Relaxed structures from a DFT study of gaseous InH(NMe3); name: hydrido(trimethylamine)indium

They can include metastable forms and fragments. An ion may have rearranged or come apart. Learned potentials proposed many of the starting structures.

The neutral form of InH(NMe3) (3 C, 10 H, 1 In and 1 N atoms, singlet), relaxed in ωB97X-D3(BJ):
15
pbc="F F F"
In -1.058 -1.612 1.796
H -2.319 -1.731 0.44
C 1.308 0.463 0.721
N 0.059 -0.039 0.15
C -0.887 1.048 -0.096
C 0.305 -0.813 -1.066
H 1.825 1.156 0.028
H 1.978 -0.38 0.947
H 1.099 0.991 1.663
H -1.108 1.565 0.852
H -0.483 1.79 -0.812
H -1.823 0.63 -0.492
H 0.962 -1.665 -0.833
H -0.65 -1.201 -1.447
H 0.792 -0.201 -1.85

The cation of InH(NMe3) (3 C, 10 H, 1 In and 1 N atoms, charge +1, doublet), relaxed in ωB97X-D3(BJ):
15
pbc="F F F"
In -1.034 -1.498 1.575
H -2.483 -1.971 0.707
C 1.316 0.452 0.748
N 0.052 -0.054 0.165
C -0.884 1.065 -0.097
C 0.32 -0.804 -1.084
H 1.811 1.142 0.046
H 1.992 -0.389 0.958
H 1.105 0.987 1.685
H -1.09 1.606 0.838
H -0.446 1.77 -0.822
H -1.826 0.674 -0.511
H 1.002 -1.642 -0.877
H -0.624 -1.192 -1.496
H 0.789 -0.146 -1.835

The anion of InH(NMe3) (3 C, 10 H, 1 In and 1 N atoms, charge -1, doublet), relaxed in ωB97X-D3(BJ):
15
pbc="F F F"
In 0.71 3.263 0.175
H 2.281 2.273 0.479
C -1.555 -0.074 -0.246
N -0.371 -0.906 -0.084
C 0.23 -0.693 1.227
C 0.597 -0.633 -1.14
H -2.018 -0.272 -1.227
H -2.29 -0.314 0.538
H -1.331 1.014 -0.186
H -0.504 -0.93 2.014
H 1.097 -1.362 1.35
H 0.583 0.349 1.377
H 0.139 -0.829 -2.123
H 1.467 -1.299 -1.026
H 0.966 0.414 -1.129
